Relaxed point defects in ScCuMg2O4 (P-3m1)

Each is one defect in a periodic cell, named by the atoms that it adds and removes. Nearby atoms may have rearranged, and its site needn't be the most stable one. Unless it was free, the lattice is the bulk crystal's, which may come from another functional.

One O vacancy (Cu9Mg18O35Sc9, charge +1, atomic moments summing to 0.4 μB), loosely relaxed in r2SCAN:
71
Lattice="9.7053 0 0 4.8526 8.405 0 0 0 10.8079" pbc="T T T"
Sc 3.239 0.003 0.006
Sc 6.471 0.001 0.006
Sc 4.854 2.799 0.018
Sc 6.479 5.61 0.021
Sc 9.709 5.608 0.005
Sc 12.937 5.608 0.018
O 3.23 1.884 1.036
O 6.48 1.884 1.033
O 4.855 4.672 1.038
O 8.078 4.658 1.032
O 11.334 4.659 1.034
O 6.454 7.47 1.032
O 9.707 7.473 1.047
O 12.96 7.472 1.033
Mg 3.242 1.872 3.002
Mg 6.471 1.872 3
Mg 4.856 4.673 3.008
Mg 8.088 4.675 3.001
Mg 11.329 4.675 3.001
Mg 6.473 7.471 3.001
Mg 9.709 7.474 3.021
Mg 12.944 7.471 3
Mg 9.709 1.872 3.128
O 3.232 0.005 3.556
O 6.479 0.006 3.556
O 1.628 2.809 3.562
O 4.857 2.804 3.556
O 8.084 2.809 3.561
O 3.238 5.607 3.556
O 6.474 5.607 3.556
O 9.708 5.6 3.556
O 4.855 8.401 3.562
Cu 3.224 0.007 5.404
Cu 6.483 0.008 5.403
Cu 1.629 2.81 5.411
Cu 4.854 2.795 5.399
Cu 8.081 2.809 5.411
Cu 6.479 5.609 5.4
Cu 9.706 5.589 5.404
Cu 12.934 5.609 5.4
Cu 4.854 8.397 5.411
O 4.853 2.796 7.241
O 6.475 5.606 7.242
O 12.936 5.607 7.241
O 0 0.001 7.26
O 3.229 0.004 7.253
O 6.476 0.004 7.252
O 1.619 2.803 7.26
O 8.087 2.803 7.259
O 9.705 5.596 7.253
Mg 1.615 0.936 7.81
Mg 4.852 0.93 7.801
Mg 8.09 0.936 7.809
Mg 3.243 3.74 7.773
Mg 6.463 3.74 7.774
Mg 9.705 3.732 7.811
Mg 4.852 6.53 7.773
Mg 8.09 6.539 7.802
Mg 11.32 6.539 7.801
O 3.243 3.74 9.747
O 6.465 3.737 9.748
O 4.852 6.533 9.747
O 4.855 0.937 9.772
O 1.579 0.961 9.796
O 8.131 0.96 9.795
O 9.708 3.691 9.797
O 8.089 6.539 9.773
O 11.326 6.539 9.771
Sc 1.702 2.852 10.729
Sc 8.01 2.851 10.728
Sc 4.855 8.313 10.726

One Sc vacancy (Cu9Mg18O36Sc8, charge -3), relaxed in r2SCAN:
71
Lattice="9.7053 0 0 4.8526 8.405 0 0 0 10.8079" pbc="T T T"
Sc 4.852 2.802 0.001
O 8.1 4.679 1.009
O 11.31 4.679 1.008
O 9.706 7.458 1.008
O 3.243 1.874 1.094
O 6.462 1.872 1.094
O 9.704 2.144 1.118
O 4.851 4.66 1.093
O 6.706 7.337 1.117
O 12.705 7.338 1.118
Mg 8.089 4.673 2.917
Mg 11.325 4.673 2.916
Mg 9.707 7.475 2.917
Mg 3.239 1.873 3.001
Mg 6.47 1.873 3.001
Mg 9.708 1.881 2.974
Mg 4.854 4.671 3
Mg 6.48 7.471 2.972
Mg 12.937 7.471 2.972
O 9.707 5.606 3.523
O 0.002 0.004 3.566
O 3.253 0.005 3.579
O 6.456 0.004 3.577
O 1.63 2.82 3.579
O 4.854 2.805 3.605
O 8.08 2.819 3.579
O 3.23 5.592 3.578
O 6.478 5.592 3.578
Cu 3.281 0.002 5.401
Cu 6.422 0.001 5.4
Cu 9.704 0.002 5.4
Cu 4.852 2.803 5.438
Cu 8.062 2.845 5.401
Cu 11.346 2.845 5.402
Cu 6.493 5.566 5.401
Cu 9.704 5.604 5.356
Cu 12.915 5.565 5.401
O 3.247 0 7.223
O 6.449 -0.001 7.222
O 9.701 0.001 7.233
O 8.076 2.818 7.223
O 11.326 2.818 7.223
O 6.476 5.592 7.222
O 9.701 5.604 7.19
O 12.926 5.591 7.223
O 4.848 2.803 7.271
Mg 1.62 0.939 7.828
Mg 8.076 0.938 7.827
Mg 9.701 3.74 7.8
Mg 4.847 6.53 7.827
Mg 8.087 6.536 7.799
Mg 11.314 6.536 7.799
Mg 4.848 0.936 7.88
Mg 3.231 3.737 7.881
Mg 6.464 3.737 7.88
O 1.851 1.071 9.682
O 7.85 1.072 9.682
O 9.706 3.748 9.707
O 4.852 6.264 9.681
O 8.096 6.535 9.706
O 11.312 6.533 9.706
O 4.851 0.95 9.788
O 3.247 3.729 9.789
O 6.454 3.728 9.788
Sc 3.16 0.003 10.803
Sc 6.543 0.001 10.802
Sc 1.58 2.738 10.803
Sc 8.124 2.74 10.803
Sc 9.703 5.606 10.798
Sc 6.432 5.669 10.803
Sc 12.975 5.671 10.803

One interstitial Mg atom (Cu9Mg19O36Sc9, charge +2), loosely relaxed in r2SCAN:
73
Lattice="9.7053 0 0 4.8526 8.405 0 0 0 10.8079" pbc="T T T"
Sc 4.857 2.805 0.039
Sc 8.087 2.803 0.039
Sc 6.471 5.593 0.038
Sc 9.714 5.608 0.007
Sc 12.935 5.605 0.008
Sc 11.323 8.395 0.008
O 11.324 4.659 1.029
O 9.699 7.475 1.031
O 12.951 7.475 1.03
O 6.471 1.86 1.061
O 4.847 4.673 1.064
O 8.098 4.674 1.065
O 3.16 1.821 1.163
O 9.785 1.824 1.164
O 6.475 7.563 1.163
Mg 1.619 0.936 2.024
Mg 6.475 1.857 3.005
Mg 11.327 4.649 2.987
Mg 4.847 4.677 3.007
Mg 8.102 4.676 3.008
Mg 9.694 7.48 2.989
Mg 12.962 7.481 2.988
Mg 3.441 1.982 3.207
Mg 9.51 1.983 3.212
Mg 6.477 7.243 3.21
O 0.108 0.06 3.49
O 3.138 0.06 3.49
O 1.623 2.679 3.487
O 9.713 5.604 3.559
O 12.94 5.605 3.557
O 11.327 8.402 3.557
O 4.987 2.877 3.651
O 7.962 2.877 3.652
O 6.474 5.456 3.652
Cu 0.072 0.04 5.375
Cu 3.173 0.043 5.374
Cu 1.623 2.716 5.372
Cu 9.722 5.61 5.405
Cu 12.929 5.609 5.403
Cu 11.324 8.391 5.403
Cu 4.986 2.876 5.486
Cu 7.958 2.874 5.487
Cu 6.47 5.452 5.487
O 1.618 2.798 7.215
O 9.709 5.603 7.243
O 12.938 5.603 7.242
O 4.854 8.404 7.219
O 8.087 8.404 7.218
O 11.324 8.401 7.242
O 4.871 2.81 7.309
O 8.071 2.81 7.31
O 6.47 5.582 7.31
Mg 1.618 0.932 7.793
Mg 4.857 0.932 7.791
Mg 8.084 0.932 7.792
Mg 3.237 3.737 7.79
Mg 9.703 3.737 7.791
Mg 4.851 6.531 7.793
Mg 8.09 6.531 7.792
Mg 11.323 6.536 7.802
Mg 6.47 3.733 7.904
O 1.62 0.932 9.77
O 4.851 0.954 9.769
O 8.094 0.952 9.771
O 3.249 3.722 9.768
O 9.696 3.722 9.769
O 4.874 6.533 9.772
O 8.069 6.532 9.77
O 11.326 6.537 9.77
O 6.473 3.733 9.854
Sc 11.325 2.868 10.693
Sc 8.151 8.371 10.693
Sc 14.5 8.372 10.695

One interstitial Mg atom (Cu9Mg19O36Sc9, charge +1, atomic moments summing to 0.8 μB), loosely relaxed in r2SCAN:
73
Lattice="9.7053 0 0 4.8526 8.405 0 0 0 10.8079" pbc="T T T"
Sc 4.853 2.799 0.049
Sc 8.088 2.803 0.047
Sc 6.473 5.601 0.045
Sc 9.712 5.607 0.003
Sc 12.937 5.604 0.003
Sc 11.322 8.399 0.002
O 11.324 4.67 1.017
O 9.706 7.47 1.018
O 12.944 7.472 1.016
O 3.165 1.824 1.14
O 9.782 1.824 1.137
O 6.473 1.856 1.068
O 4.847 4.675 1.068
O 8.099 4.675 1.072
O 6.473 7.556 1.138
Mg 1.623 0.935 2.019
Mg 6.474 1.852 3.009
Mg 11.327 4.647 2.98
Mg 4.842 4.678 3.01
Mg 8.106 4.678 3.013
Mg 9.687 7.486 2.981
Mg 12.966 7.486 2.98
Mg 9.526 1.975 3.248
Mg 6.473 7.258 3.241
Mg 3.42 1.975 3.257
O 3.146 0.049 3.425
O 0.094 0.051 3.431
O 1.618 2.703 3.422
O 4.987 2.877 3.639
O 7.962 2.876 3.641
O 6.473 5.455 3.642
O 9.717 5.611 3.557
O 12.936 5.611 3.555
O 11.327 8.396 3.554
Cu 0.217 0.132 5.392
Cu 3.024 0.141 5.392
Cu 1.627 2.543 5.394
Cu 9.724 5.612 5.405
Cu 12.931 5.609 5.403
Cu 11.324 8.394 5.403
Cu 4.973 2.865 5.482
Cu 7.965 2.864 5.483
Cu 6.467 5.453 5.481
O 3.237 5.602 7.243
O 9.708 5.601 7.245
O 11.325 8.402 7.243
O 4.877 2.812 7.313
O 8.065 2.812 7.312
O 11.322 2.816 7.282
O 6.47 5.572 7.309
O 8.099 8.392 7.277
O 14.551 8.396 7.274
Mg 1.62 0.934 7.788
Mg 4.855 0.932 7.79
Mg 8.088 0.933 7.793
Mg 3.24 3.734 7.791
Mg 9.701 3.735 7.794
Mg 4.855 6.531 7.792
Mg 8.087 6.528 7.792
Mg 11.324 6.535 7.795
Mg 6.47 3.731 7.912
O 1.621 0.935 9.773
O 4.861 0.957 9.77
O 8.086 0.957 9.774
O 3.263 3.728 9.771
O 9.683 3.728 9.775
O 4.873 6.52 9.772
O 8.072 6.519 9.771
O 11.327 6.538 9.76
O 6.472 3.736 9.861
Sc 11.327 2.868 10.681
Sc 8.148 8.371 10.68
Sc 14.506 8.371 10.681

One interstitial Sc atom (Cu9Mg18O36Sc10, charge +3), loosely relaxed in r2SCAN:
73
Lattice="9.7053 0 0 4.8526 8.405 0 0 0 10.8079" pbc="T T T"
Sc 4.875 2.815 0.025
Sc 8.067 2.815 0.026
Sc 6.471 5.574 0.023
Sc 9.715 5.61 0
Sc 12.933 5.608 0.002
Sc 11.323 8.394 -0.001
O 6.471 1.861 1.04
O 11.323 4.645 1.01
O 4.849 4.673 1.043
O 8.094 4.674 1.042
O 9.686 7.483 1.013
O 12.965 7.484 1.011
O 3.178 1.835 1.185
O 9.76 1.837 1.181
O 6.471 7.541 1.182
Sc 1.612 0.943 2.013
Mg 6.477 1.855 2.977
Mg 4.847 4.674 2.981
Mg 8.104 4.673 2.98
Mg 11.327 4.656 2.97
Mg 9.701 7.476 2.973
Mg 12.958 7.477 2.971
Mg 6.482 7.214 3.35
Mg 3.466 1.99 3.356
Mg 9.492 1.993 3.406
O 0.114 0.056 3.526
O 3.137 0.058 3.525
O 1.627 2.678 3.528
O 3.238 5.603 3.536
O 9.711 5.602 3.539
O 11.329 8.403 3.537
O 5.021 2.894 3.652
O 7.927 2.895 3.655
O 6.475 5.415 3.651
Cu 0.058 0.013 5.415
Cu 3.186 0.027 5.414
Cu 1.634 2.745 5.417
Cu 9.72 5.61 5.385
Cu 12.931 5.609 5.382
Cu 11.324 8.391 5.383
Cu 5.033 2.903 5.488
Cu 7.903 2.908 5.49
Cu 6.472 5.404 5.486
O 9.711 5.605 7.221
O 12.936 5.605 7.218
O 11.323 8.398 7.219
O 3.234 -0.001 7.25
O 1.62 2.799 7.253
O 4.878 2.814 7.302
O 8.064 2.814 7.304
O 6.47 5.575 7.302
O 4.855 8.403 7.251
Mg 1.618 0.932 7.815
Mg 4.869 0.938 7.773
Mg 8.072 0.938 7.773
Mg 3.251 3.747 7.773
Mg 9.691 3.746 7.773
Mg 4.849 6.517 7.774
Mg 8.091 6.518 7.774
Mg 11.323 6.536 7.787
Mg 6.47 3.734 7.901
O 1.619 0.934 9.809
O 4.857 0.96 9.755
O 8.086 0.96 9.754
O 3.26 3.727 9.753
O 6.469 3.734 9.843
O 9.684 3.727 9.755
O 4.875 6.521 9.754
O 8.068 6.524 9.756
O 11.326 6.537 9.762
Sc 11.326 2.915 10.614
Sc 14.46 8.348 10.613
Sc 8.187 8.35 10.621

One interstitial Sc atom (Cu9Mg18O36Sc10, charge +2, atomic moments summing to 0.7 μB), loosely relaxed in r2SCAN:
73
Lattice="9.7053 0 0 4.8526 8.405 0 0 0 10.8079" pbc="T T T"
Sc 6.436 5.589 0.039
Sc 12.896 5.615 0.038
Sc 4.835 2.82 0.054
O 9.698 1.86 0.856
O 6.463 1.873 1.037
O 11.282 4.631 0.97
O 8.059 4.664 1.043
O 9.67 7.484 1.024
O 12.954 7.515 0.994
O 3.038 1.824 1.144
O 4.824 4.683 1.081
O 6.386 7.654 1.165
Sc 1.272 1.15 2.091
Mg 11.355 4.617 2.937
Mg 6.632 1.83 2.977
Mg 4.901 4.649 3.02
Mg 8.19 4.561 2.986
Mg 9.752 7.456 2.98
Mg 13.018 7.485 2.957
Mg 3.5 1.925 3.177
Mg 6.598 7.228 3.154
O 1.648 2.68 3.437
O 3.227 0.02 3.496
O 3.273 5.594 3.518
O 9.755 5.577 3.526
O 11.384 8.377 3.536
O 0.166 0.038 3.584
O 5.085 2.822 3.595
O 6.56 5.427 3.618
O 8.156 2.766 3.697
Mg 9.777 2.004 4.405
Cu 3.204 0.107 5.379
Cu 4.919 2.845 5.447
Cu 3.231 5.549 5.37
Cu 9.726 5.628 5.366
Cu 11.314 8.377 5.375
Cu 2.271 2.791 5.535
Cu 7.745 2.954 5.505
Cu 6.491 5.476 5.456
Cu 4.948 8.12 5.456
O 9.677 5.635 7.202
O 12.918 5.608 7.214
O 8.083 8.402 7.226
O 11.277 8.4 7.208
O 4.857 2.816 7.288
O 8.002 2.83 7.315
O 6.457 5.592 7.279
O 14.525 8.351 7.283
O 11.327 2.841 7.39
Mg 1.606 0.934 7.734
Mg 8.036 0.933 7.73
Mg 9.662 3.767 7.722
Mg 4.829 0.942 7.807
Mg 3.259 3.771 7.834
Mg 4.828 6.484 7.812
Mg 8.069 6.547 7.803
Mg 11.299 6.537 7.786
Mg 6.423 3.759 7.903
O 1.611 0.907 9.701
O 8.003 0.949 9.694
O 9.616 3.796 9.697
O 4.802 0.979 9.786
O 3.28 3.759 9.779
O 6.396 3.767 9.837
O 4.843 6.488 9.762
O 8.013 6.547 9.786
O 11.301 6.548 9.756
Sc 11.273 2.895 10.478
Sc 14.445 8.378 10.522
Sc 8.091 8.396 10.722
Sc 6.428 0.001 10.802
Sc 8.033 2.825 10.762
Sc 9.677 5.624 10.804

O in place of one Cu atom (Cu8Mg18O37Sc9, charge -1), loosely relaxed in r2SCAN:
72
Lattice="9.7053 0 0 4.8526 8.405 0 0 0 10.8079" pbc="T T T"
Sc 6.475 0.001 0.006
Sc 4.861 2.799 0.03
Sc 8.094 2.797 0.013
Sc 11.32 2.8 0.012
Sc 3.234 5.604 0.005
Sc 6.477 5.604 0.024
Sc 9.707 5.602 0
Sc 8.089 8.401 0.024
Sc 9.705 0.004 0.063
O 12.872 7.427 1.04
O 3.242 1.873 1.072
O 6.471 1.867 1.077
O 9.711 1.945 1.052
O 4.851 4.664 1.072
O 8.099 4.668 1.06
O 11.32 4.672 1.057
O 6.532 7.437 1.056
O 9.713 7.462 1.057
O 9.651 0.001 2.862
Mg 3.241 1.868 3.02
Mg 6.478 1.863 3.023
Mg 4.857 4.669 3.02
Mg 8.088 4.674 3.007
Mg 11.32 4.665 3.002
Mg 12.885 7.436 3.038
Mg 9.696 7.468 3.002
Mg 9.713 1.893 3.064
Mg 6.463 7.48 3.102
O 3.252 0.007 3.586
O 1.636 2.813 3.586
O 4.859 2.8 3.579
O 8.082 2.814 3.59
O 3.229 5.579 3.587
O 6.474 5.59 3.587
O 9.708 5.602 3.57
O 11.299 8.403 3.59
O 4.972 8.394 4.405
Cu 3.322 0.02 5.43
Cu 6.387 0.01 5.432
Cu 4.857 2.799 5.423
Cu 1.672 2.857 5.429
Cu 8.046 2.858 5.431
Cu 3.213 5.526 5.43
Cu 6.497 5.531 5.428
Cu 9.708 5.603 5.414
O 3.249 0.009 7.269
O 6.463 0.008 7.271
O 1.635 2.801 7.269
O 4.856 2.8 7.268
O 8.077 2.803 7.269
O 3.244 5.588 7.269
O 6.469 5.589 7.267
O 9.706 5.601 7.255
O 4.859 8.402 7.414
Mg 1.586 0.91 7.823
Mg 4.855 0.939 7.843
Mg 8.128 0.91 7.817
Mg 3.244 3.729 7.84
Mg 6.468 3.731 7.841
Mg 9.708 3.723 7.808
Mg 8.08 6.542 7.812
Mg 11.333 6.538 7.807
Mg 4.857 6.576 7.822
O 1.631 0.935 9.818
O 4.855 0.943 9.788
O 8.081 0.939 9.809
O 3.248 3.727 9.787
O 6.467 3.73 9.788
O 9.706 3.745 9.76
O 4.86 6.528 9.818
O 8.096 6.533 9.766
O 11.313 6.532 9.758

O in place of one Cu atom (Cu8Mg18O37Sc9, charge -3), loosely relaxed in r2SCAN:
72
Lattice="9.7053 0 0 4.8526 8.405 0 0 0 10.8079" pbc="T T T"
Sc 3.221 0.002 0.042
Sc 6.488 0 0.041
Sc 4.856 2.82 0.025
Sc 12.955 5.645 0.001
Sc 9.706 0.022 0.464
O 9.707 2.147 0.989
O 4.856 4.663 1.049
O 8.118 4.678 0.993
O 11.296 4.678 0.994
O 3.24 1.901 1.077
O 6.471 1.901 1.076
O 6.624 7.371 1.084
O 12.79 7.375 1.077
O 9.707 7.472 1.07
O 9.705 0.117 2.551
Mg 9.709 1.935 2.931
Mg 8.123 4.636 2.936
Mg 11.296 4.637 2.937
Mg 3.208 1.825 3.019
Mg 6.501 1.825 3.018
Mg 4.854 4.646 3.019
Mg 9.71 7.456 3.022
Mg 6.271 7.406 3.278
Mg 13.148 7.409 3.294
O 6.54 5.449 3.49
O 3.171 5.452 3.493
O 9.708 5.577 3.542
O 4.854 2.736 3.557
O 8.103 2.786 3.579
O 11.313 2.786 3.583
O 8.05 8.362 3.615
O 11.365 8.363 3.617
O 4.857 7.063 4.753
Cu 4.848 2.808 5.401
Cu 1.689 2.892 5.424
Cu 8.025 2.883 5.419
Cu 3.405 5.615 5.387
Cu 6.318 5.619 5.381
Cu 9.705 5.602 5.387
Cu 3.285 0.027 5.451
Cu 6.427 0.04 5.452
O 4.854 2.825 7.249
O 9.708 5.647 7.229
O 3.243 0.056 7.293
O 6.468 0.058 7.295
O 1.657 2.845 7.273
O 8.054 2.843 7.267
O 6.447 5.658 7.278
O 12.97 5.658 7.285
O 9.709 0.138 7.477
Mg 9.707 3.758 7.746
Mg 3.262 3.805 7.798
Mg 6.447 3.805 7.793
Mg 8.07 6.571 7.787
Mg 11.345 6.572 7.787
Mg 4.856 6.699 7.784
Mg 1.598 0.97 7.907
Mg 4.854 0.977 7.858
Mg 8.114 0.97 7.905
O 3.266 3.745 9.744
O 6.443 3.743 9.739
O 9.708 3.789 9.679
O 8.108 6.564 9.734
O 11.306 6.562 9.733
O 4.854 0.957 9.794
O 4.855 6.575 9.849
O 1.637 0.949 9.884
O 8.072 0.951 9.883
Sc 8.083 2.839 10.747
Sc 11.332 2.837 10.749
Sc 6.461 5.642 10.803
Sc 9.709 5.625 10.772

O in place of one Cu atom (Cu8Mg18O37Sc9, charge -2, atomic moments summing to 0.9 μB), loosely relaxed in r2SCAN:
72
Lattice="9.7053 0 0 4.8526 8.405 0 0 0 10.8079" pbc="T T T"
Sc 3.227 0.001 0.033
Sc 6.485 0 0.034
Sc 4.855 2.813 0.019
Sc 6.468 5.636 -0.001
Sc 12.949 5.636 0.001
Sc 9.709 0.027 0.461
O 9.708 2.128 0.994
O 4.855 4.659 1.044
O 8.111 4.679 1.009
O 11.305 4.679 1.01
O 3.239 1.897 1.071
O 6.471 1.897 1.069
O 6.618 7.376 1.091
O 12.798 7.377 1.093
O 9.708 7.472 1.068
O 9.709 0.119 2.605
Mg 9.708 1.949 2.934
Mg 8.109 4.642 2.949
Mg 11.307 4.641 2.948
Mg 3.204 1.812 3.012
Mg 6.504 1.815 3.011
Mg 4.857 4.598 2.988
Mg 9.708 7.454 3.016
Mg 6.315 7.408 3.184
Mg 13.099 7.412 3.181
O 3.204 5.462 3.515
O 6.507 5.463 3.513
O 4.853 2.715 3.563
O 1.615 2.792 3.592
O 8.095 2.792 3.589
O 9.709 5.574 3.555
O 8.049 8.351 3.617
O 11.364 8.353 3.614
O 4.842 7.072 4.788
Cu 6.431 0.038 5.448
Cu 1.662 2.844 5.427
Cu 4.849 2.769 5.401
Cu 8.047 2.845 5.424
Cu 9.705 5.606 5.391
Cu 3.481 5.713 5.372
Cu 6.257 5.7 5.377
Cu 3.285 0.028 5.451
O 4.853 2.833 7.241
O 9.708 5.648 7.225
O 3.24 0.057 7.291
O 6.471 0.059 7.288
O 1.654 2.848 7.266
O 8.056 2.847 7.264
O 3.276 5.669 7.253
O 6.434 5.668 7.261
O 9.708 0.124 7.449
Mg 3.26 3.806 7.801
Mg 6.448 3.805 7.798
Mg 9.706 3.761 7.76
Mg 8.07 6.576 7.794
Mg 11.344 6.578 7.792
Mg 1.592 0.968 7.906
Mg 4.855 0.979 7.852
Mg 8.119 0.968 7.904
Mg 4.855 6.702 7.862
O 6.445 3.748 9.742
O 3.263 3.751 9.743
O 9.709 3.79 9.693
O 8.104 6.556 9.737
O 11.314 6.555 9.735
O 4.856 0.954 9.79
O 1.633 0.945 9.885
O 8.077 0.945 9.884
O 4.854 6.578 9.868
Sc 8.086 2.836 10.752
Sc 11.332 2.835 10.753
Sc 9.709 5.624 10.785

O in place of one Mg atom (Cu9Mg17O37Sc9, charge -2), loosely relaxed in r2SCAN:
72
Lattice="9.7053 0 0 4.8526 8.405 0 0 0 10.8079" pbc="T T T"
Sc 4.854 2.81 0.012
Sc 8.111 2.807 0.004
Sc 11.305 2.807 0.005
Sc 9.709 0.048 0.265
O 9.707 1.97 0.889
O 3.245 1.869 1.033
O 6.462 1.87 1.033
O 4.854 4.673 1.045
O 8.092 4.683 1.019
O 11.321 4.684 1.021
O 6.566 7.413 1.014
O 12.848 7.413 1.016
O 9.706 7.482 1.024
O 9.71 0.449 2.676
Mg 6.492 7.521 2.947
Mg 12.919 7.52 2.95
Mg 3.187 1.89 2.998
Mg 6.515 1.89 2.998
Mg 8.118 4.644 2.987
Mg 11.295 4.646 2.989
Mg 4.852 4.692 3.014
Mg 9.706 7.5 2.977
O 4.851 2.798 3.525
O 6.505 5.628 3.522
O 9.705 5.647 3.531
O 12.906 5.628 3.532
O 3.247 0.017 3.562
O 6.459 0.017 3.562
O 1.76 2.906 3.683
O 7.94 2.906 3.684
O 4.852 7.859 3.913
Cu 3.226 0.036 5.403
Cu 6.481 0.036 5.403
Cu 4.852 2.805 5.367
Cu 6.479 5.612 5.366
Cu 9.705 5.627 5.368
Cu 12.93 5.614 5.377
Cu 1.655 2.818 5.454
Cu 8.048 2.817 5.454
Cu 9.704 0.072 5.586
O 4.852 2.822 7.22
O 6.454 5.633 7.226
O 9.705 5.626 7.212
O 12.955 5.633 7.235
O 3.229 0.025 7.252
O 6.475 0.025 7.252
O 8.082 2.813 7.307
O 11.328 2.814 7.307
O 9.705 0.054 7.399
Mg 4.852 0.961 7.79
Mg 3.243 3.76 7.795
Mg 6.461 3.761 7.794
Mg 9.705 3.758 7.789
Mg 8.085 6.551 7.779
Mg 11.322 6.552 7.781
Mg 1.631 0.963 7.883
Mg 8.072 0.963 7.884
Mg 4.853 6.569 7.859
O 4.855 0.948 9.735
O 3.262 3.749 9.741
O 6.445 3.748 9.741
O 9.708 3.794 9.723
O 8.103 6.537 9.721
O 11.311 6.537 9.722
O 1.633 0.918 9.811
O 8.074 0.917 9.812
O 4.854 6.539 9.798
Sc 3.238 0.006 10.782
Sc 6.471 0.005 10.784
Sc 3.238 5.606 10.787
Sc 6.472 5.607 10.787
Sc 9.707 5.604 10.796

O in place of one Mg atom (Cu9Mg17O37Sc9, charge -4), loosely relaxed in r2SCAN:
72
Lattice="9.7053 0 0 4.8526 8.405 0 0 0 10.8079" pbc="T T T"
Sc 6.479 5.658 0.002
Sc 12.933 5.658 -0.001
Sc 9.709 0.105 0.446
O 9.709 2.164 0.828
O 3.26 1.92 1.023
O 6.446 1.923 1.024
O 4.851 4.687 1.033
O 8.115 4.708 0.976
O 11.298 4.707 0.978
O 6.714 7.381 1.026
O 12.7 7.378 1.029
O 9.705 7.503 1.01
O 9.714 0.131 2.336
Mg 8.143 4.596 2.94
Mg 11.286 4.601 2.938
Mg 3.177 1.846 2.972
Mg 6.55 1.845 2.974
Mg 4.854 4.66 3.001
Mg 6.313 7.5 3.046
Mg 9.714 7.479 2.961
Mg 13.128 7.503 3.058
O 6.546 5.521 3.446
O 4.864 2.74 3.5
O 12.875 5.538 3.457
O 9.713 5.615 3.497
O 8.069 8.377 3.556
O 11.362 8.374 3.555
O 7.99 2.849 3.656
O 1.752 2.862 3.661
O 4.894 7.213 4.479
Cu 4.848 2.809 5.339
Cu 9.709 5.647 5.33
Cu 3.29 5.654 5.328
Cu 6.389 5.657 5.317
Cu 3.207 0.054 5.392
Cu 6.513 0.057 5.392
Cu 1.692 2.842 5.437
Cu 8.042 2.813 5.433
Cu 14.511 8.365 5.785
O 3.223 0.078 7.245
O 6.465 0.079 7.246
O 4.849 2.865 7.195
O 6.417 5.711 7.218
O 9.701 5.681 7.171
O 12.978 5.707 7.223
O 8.054 2.875 7.288
O 11.349 2.875 7.292
O 9.689 0.184 7.591
Mg 9.701 3.804 7.723
Mg 8.069 6.594 7.74
Mg 11.329 6.596 7.743
Mg 4.844 1.008 7.786
Mg 3.257 3.84 7.767
Mg 6.441 3.843 7.761
Mg 1.649 1.036 7.919
Mg 8.03 1.04 7.927
Mg 4.845 6.661 7.923
O 9.708 3.864 9.636
O 4.852 0.992 9.715
O 3.277 3.795 9.702
O 6.428 3.796 9.7
O 8.109 6.573 9.672
O 11.301 6.573 9.673
O 1.676 0.971 9.833
O 8.03 0.972 9.841
O 4.853 6.579 9.855
Sc 9.707 5.64 10.746
Sc 3.237 0.032 10.796
Sc 6.471 0.029 10.801
Sc 4.853 2.852 10.793
Sc 8.108 2.857 10.763
Sc 11.311 2.855 10.76

O in place of one Mg atom (Cu9Mg17O37Sc9, charge -3, atomic moments summing to 1 μB), relaxed in r2SCAN:
72
Lattice="9.7053 0 0 4.8526 8.405 0 0 0 10.8079" pbc="T T T"
Sc 9.71 0.088 0.46
O 9.705 2.115 0.86
O 3.258 1.908 1.021
O 6.451 1.911 1.023
O 4.852 4.686 1.026
O 8.11 4.703 0.983
O 11.304 4.704 0.988
O 6.672 7.391 1.019
O 12.749 7.39 1.031
O 9.707 7.496 1.009
O 9.716 0.178 2.448
Mg 8.14 4.598 2.944
Mg 11.288 4.601 2.946
Mg 3.18 1.85 2.973
Mg 6.538 1.85 2.975
Mg 4.857 4.652 2.984
Mg 6.383 7.503 3.004
Mg 9.719 7.477 2.958
Mg 13.067 7.5 3.025
O 4.857 2.749 3.506
O 6.536 5.54 3.455
O 12.888 5.547 3.477
O 9.713 5.615 3.503
O 8.087 8.383 3.561
O 11.354 8.381 3.561
O 1.746 2.858 3.664
O 7.972 2.858 3.668
O 4.908 7.322 4.395
Cu 4.847 2.808 5.342
Cu 3.28 5.639 5.331
Cu 9.711 5.642 5.333
Cu 6.368 5.687 5.305
Cu 3.23 0.062 5.396
Cu 6.498 0.059 5.396
Cu 1.666 2.815 5.437
Cu 8.043 2.808 5.439
Cu 9.688 0.056 5.707
O 3.221 0.079 7.246
O 6.473 0.077 7.245
O 4.847 2.868 7.194
O 6.41 5.719 7.191
O 9.698 5.675 7.172
O 12.977 5.708 7.207
O 8.056 2.872 7.291
O 11.342 2.868 7.288
O 9.693 0.174 7.521
Mg 9.7 3.801 7.744
Mg 8.07 6.595 7.745
Mg 4.848 1.008 7.785
Mg 3.251 3.833 7.774
Mg 6.44 3.843 7.766
Mg 11.323 6.595 7.752
Mg 1.648 1.033 7.929
Mg 8.037 1.038 7.934
Mg 4.84 6.661 7.92
O 4.857 0.981 9.718
O 3.27 3.785 9.71
O 6.434 3.787 9.705
O 9.71 3.84 9.663
O 8.105 6.565 9.679
O 11.309 6.567 9.684
O 1.658 0.957 9.841
O 8.049 0.956 9.845
O 4.852 6.576 9.845
Sc 3.24 0.027 10.789
Sc 6.473 0.025 10.798
Sc 4.854 2.841 10.795
Sc 8.109 2.843 10.774
Sc 11.308 2.842 10.777
Sc 6.479 5.644 10.794
Sc 9.708 5.633 10.754
Sc 12.935 5.644 10.796
